Relaxed surfaces of Ta5In5Ni35CuTe4 (Amm2)

Miller indices refer to the conventional cell with roughly a = 5.3 Å, b = 5.3 Å, c = 48.4 Å. A slab's termination, or an adsorbate's site, needn't be the most stable one. Unless it was free, the lattice is the bulk crystal's, which may come from another functional.

A (013) slab (3 Cu, 15 In, 105 Ni, 15 Ta and 12 Te atoms), relaxed in r2SCAN with the first 68 atoms held:
150
Lattice="5.2309 0 0 0 25.5041 0 0 0 29.9656" pbc="T T F"
Ni 1.308 8.71 11.766
Ni 3.923 8.71 11.766
In 2.615 21.011 11.912
Ni 0 21.084 11.888
Ni 0 3.22 12.167
In 2.615 3.222 12.166
Ni 0 10.868 12.442
In 2.615 10.912 12.428
Ni 1.313 23.236 12.559
Ni 3.918 23.236 12.559
Ni 1.295 5.382 12.856
Ni 3.936 5.382 12.856
Te 0 17.639 13.002
Cu 2.615 17.566 13.026
Ni 1.304 13.055 13.107
Ni 3.927 13.055 13.107
Ta 0 25.3 13.274
Ni 2.615 25.26 13.287
Ni 0 7.479 13.539
Ta 2.615 7.438 13.552
Ni 1.293 19.695 13.729
Ni 3.938 19.695 13.729
Te 2.615 14.991 13.859
Ni 1.294 1.873 13.987
Ni 3.936 1.873 13.987
Ni 1.308 9.515 14.254
Ni 3.923 9.515 14.254
In 0 21.854 14.389
Ni 2.615 21.888 14.377
Ta 0 4.022 14.657
Ni 2.615 4.024 14.656
In 0 11.715 14.918
Ni 2.615 11.677 14.93
Ni 1.313 24.046 15.062
Ni 3.918 24.046 15.062
Ni 1.295 6.179 15.32
Ni 3.936 6.179 15.32
Te 2.615 18.441 15.492
Ni 1.304 13.862 15.602
Ni 3.927 13.862 15.602
Ni 0 18.2 15.57
Ni 0 0.581 15.77
Ta 2.615 0.614 15.759
Ta 0 8.243 16.041
Ni 2.615 8.299 16.023
Ni 1.293 20.49 16.188
Ni 3.938 20.49 16.188
Te 0 15.816 16.341
Ni 1.294 2.672 16.458
Ni 3.936 2.672 16.458
Ni 1.308 10.32 16.745
Ni 3.923 10.32 16.745
In 2.615 22.621 16.89
Ni 0 22.694 16.866
Ni 0 4.83 17.145
In 2.615 4.832 17.144
Ni 0 12.478 17.421
In 2.615 12.522 17.407
Ni 1.313 24.847 17.537
Ni 3.918 24.847 17.537
Ni 1.295 6.992 17.835
Ni 3.936 6.992 17.835
Te 0 19.25 17.98
Cu 2.615 19.176 18.004
Ni 1.304 14.665 18.085
Ni 3.927 14.665 18.085
Ta 0 1.406 18.252
Ni 2.615 1.366 18.265
In 2.615 9.104 7.265
Ni 0 9.095 7.62
Te 0 16.377 7.627
Cu 2.615 15.931 7.985
Ni 1.297 3.804 8.11
Ni 3.934 3.804 8.11
Ni 1.275 11.152 8.085
Ni 3.956 11.152 8.085
Te 2.615 13.188 8.504
Ta 0 23.826 8.543
Ni 2.615 23.766 8.467
Ni 0 5.836 8.627
Ta 2.615 5.849 8.731
Ni 1.343 18.128 8.802
Ni 3.888 18.128 8.802
Ni 1.345 0.331 9.068
Ni 3.886 0.331 9.068
In 0 20.3 9.199
Ni 1.319 7.899 9.266
Ni 3.912 7.899 9.266
Ni 2.615 20.224 9.469
Ni 2.615 2.394 9.558
Ta 0 2.421 9.789
Ni 2.615 10.004 9.945
In 0 10.101 10.001
Ni 1.285 22.414 10.075
Ni 3.945 22.414 10.075
Ni 0 16.482 10.349
Ni 1.296 4.595 10.431
Ni 3.935 4.595 10.431
Ni 1.36 12.238 10.499
Ni 3.871 12.238 10.499
Te 2.615 16.79 10.475
Ni 0 24.5 10.803
Ta 2.615 24.509 10.787
Ta 0 6.654 11.052
Ni 2.615 6.713 11.058
Ni 1.275 18.874 11.19
Ni 3.956 18.874 11.19
Te 0 14.127 11.255
Ni 1.302 1.08 11.531
Ni 3.928 1.08 11.531
Ta 2.615 9.05 18.544
Ni 0 9.055 18.499
Te 2.615 16.635 18.802
Ni 1.327 21.251 18.773
Ni 3.904 21.251 18.773
Ni 1.294 3.467 18.899
Ni 3.937 3.467 18.899
Ni 1.279 11.123 19.182
Ni 3.952 11.123 19.182
In 0 23.439 19.291
Ni 2.615 23.501 19.381
Ta 0 5.606 19.585
Ni 2.615 5.558 19.638
Ni 2.615 13.34 19.924
Ni 1.325 0.12 19.99
Ni 3.906 0.12 19.99
In 0 13.415 20.044
Ni 1.315 7.729 20.288
Ni 3.916 7.729 20.288
Ni 1.331 15.567 20.522
Ni 3.9 15.567 20.522
Ni 0 19.842 20.617
Ta 2.615 2.211 20.68
Ni 0 2.27 20.714
Te 2.615 20.217 20.792
Ta 0 9.791 20.864
Ni 2.615 9.792 20.93
Ni 1.23 22.23 21.157
Ni 4.001 22.23 21.157
Ni 1.262 4.265 21.324
Ni 3.969 4.265 21.324
Ni 1.361 11.76 21.492
Ni 3.87 11.76 21.492
Te 0 17.391 21.481
Ni 0 24.357 21.685
Ni 0 6.338 21.921
In 2.615 24.183 22.134
In 2.615 6.397 22.156
Ni 1.261 0.904 22.262
Ni 3.97 0.904 22.262

A (104) slab (3 Cu, 15 In, 105 Ni, 15 Ta and 12 Te atoms), relaxed in r2SCAN with the first 75 atoms held:
150
Lattice="5.2323 0 0 2.6162 26.4256 0 0 0 30.2303" pbc="T T F"
Te 5.232 4.748 11.73
Cu 2.616 4.815 11.759
In 2.616 11.497 11.791
Ni 5.232 11.538 11.809
Ni 3.934 21.392 11.771
Ni 6.53 21.392 11.771
Ni 1.292 2.63 12.257
Ni 3.94 2.63 12.257
Ni 1.305 9.299 12.264
Ni 3.927 9.299 12.264
In 2.616 19.175 12.254
Ni 5.232 19.179 12.255
Ni 2.616 0.384 12.697
In 5.232 0.418 12.711
Ni 3.938 16.961 12.736
Ni 6.527 16.961 12.736
Te 2.616 7.3 12.83
Ta 2.616 14.849 13.236
Ni 5.232 14.809 13.219
Ni 3.932 24.599 13.173
Ni 6.533 24.599 13.173
Ni 1.307 12.715 13.74
Ni 3.925 12.715 13.74
Ni 2.616 22.521 13.696
Ta 5.232 22.47 13.674
Te 2.616 3.709 14.13
Ni 5.232 3.945 14.232
Ni 2.616 10.499 14.209
In 5.232 10.46 14.193
Ni 3.934 20.346 14.197
Ni 6.53 20.346 14.197
Ni 1.292 1.606 14.632
Ni 3.94 1.606 14.632
Ni 1.305 8.26 14.672
Ni 3.927 8.26 14.672
Ni 2.616 18.142 14.656
Ta 5.232 18.145 14.658
Ni 3.938 15.935 15.115
Ni 6.527 15.935 15.115
Ni 2.616 25.775 15.099
In 5.232 25.845 15.129
Te 5.232 6.245 15.224
Ni 2.616 13.759 15.615
Ta 5.232 13.813 15.638
Ni 3.932 23.568 15.566
Ni 6.533 23.568 15.566
Ni 1.307 11.679 16.142
Ni 3.925 11.679 16.142
Ta 2.616 21.447 16.081
Ni 5.232 21.466 16.089
Te 5.232 2.677 16.533
Cu 2.616 2.744 16.562
In 2.616 9.426 16.595
Ni 5.232 9.467 16.612
Ni 3.934 19.321 16.574
Ni 6.53 19.321 16.574
Ni 1.292 0.559 17.06
Ni 3.94 0.559 17.06
Ni 1.305 7.228 17.067
Ni 3.927 7.228 17.067
In 2.616 17.105 17.057
Ni 5.232 17.108 17.059
Ni 3.938 14.89 17.54
Ni 6.527 14.89 17.54
Ni 5.232 24.739 17.5
In 2.616 24.773 17.515
Te 2.616 5.229 17.634
Ni 5.232 12.738 18.023
Ta 2.616 12.778 18.04
Ni 3.932 22.528 17.977
Ni 6.533 22.528 17.977
Ni 1.307 10.644 18.544
Ni 3.925 10.644 18.544
Ta 5.232 20.399 18.477
Ni 2.616 20.451 18.5
In 2.616 21.152 7.422
Ni 5.232 21.063 7.65
Ni 3.98 18.956 8.075
Ni 6.484 18.956 8.075
Ni 5.232 16.877 8.505
Ta 2.616 16.886 8.588
Te 2.616 5.459 8.824
In 5.232 12.514 9.04
Ni 3.918 14.773 8.983
Ni 6.547 14.773 8.983
Ni 2.616 24.499 9.027
Ta 5.232 24.409 9.094
Ni 3.922 22.366 9.395
Ni 6.543 22.366 9.395
Ni 2.616 12.703 9.522
Ni 5.232 5.977 9.557
Ni 1.275 3.664 9.894
Ni 3.958 3.664 9.894
Ni 1.339 10.508 9.875
Ni 3.893 10.508 9.875
Ni 2.616 20.131 9.857
Ta 5.232 20.171 9.915
In 2.616 1.467 10.126
Te 5.232 8.452 10.222
Ni 5.232 1.486 10.378
Ni 3.93 17.955 10.393
Ni 6.534 17.955 10.393
Ni 3.954 25.679 10.748
Ni 6.51 25.679 10.748
Ni 2.616 15.778 10.834
Ta 5.232 15.831 10.813
Ta 2.616 23.527 11.263
Ni 5.232 23.544 11.296
Ni 3.959 13.709 11.352
Ni 6.505 13.709 11.352
Ni 3.946 18.269 18.922
Ni 6.518 18.269 18.922
Te 2.616 1.571 19.027
Ni 2.616 8.385 19.031
In 5.232 8.371 18.98
Ni 5.232 1.769 19.209
Ta 5.232 16.056 19.397
Ni 1.332 6.178 19.515
Ni 3.901 6.178 19.515
Ni 3.886 25.957 19.522
Ni 6.579 25.957 19.522
Ni 2.616 15.998 19.598
Ni 3.879 13.891 19.898
Ni 6.586 13.891 19.898
Ni 2.616 23.68 19.934
In 5.232 23.764 19.857
Te 5.232 4.135 20.078
Ta 5.232 11.747 20.332
Ni 3.914 21.515 20.334
Ni 6.551 21.515 20.334
Ni 2.616 11.741 20.362
Ni 1.32 9.643 20.815
Ni 3.913 9.643 20.815
Ni 5.232 19.287 20.847
Ta 2.616 19.387 20.798
Ni 3.921 17.256 21.187
Ni 6.543 17.256 21.187
Ni 5.232 7.34 21.315
Te 5.232 0.418 21.623
In 2.616 7.491 21.642
Cu 2.616 0.66 21.716
Ni 1.319 5.2 21.8
Ni 3.914 5.2 21.8
Ni 3.991 24.78 21.829
Ni 6.474 24.78 21.829
Ni 5.232 22.615 22.148
Ni 3.971 20.509 22.515
Ni 6.494 20.509 22.515
In 2.616 22.739 22.614
Te 2.616 3.313 22.681
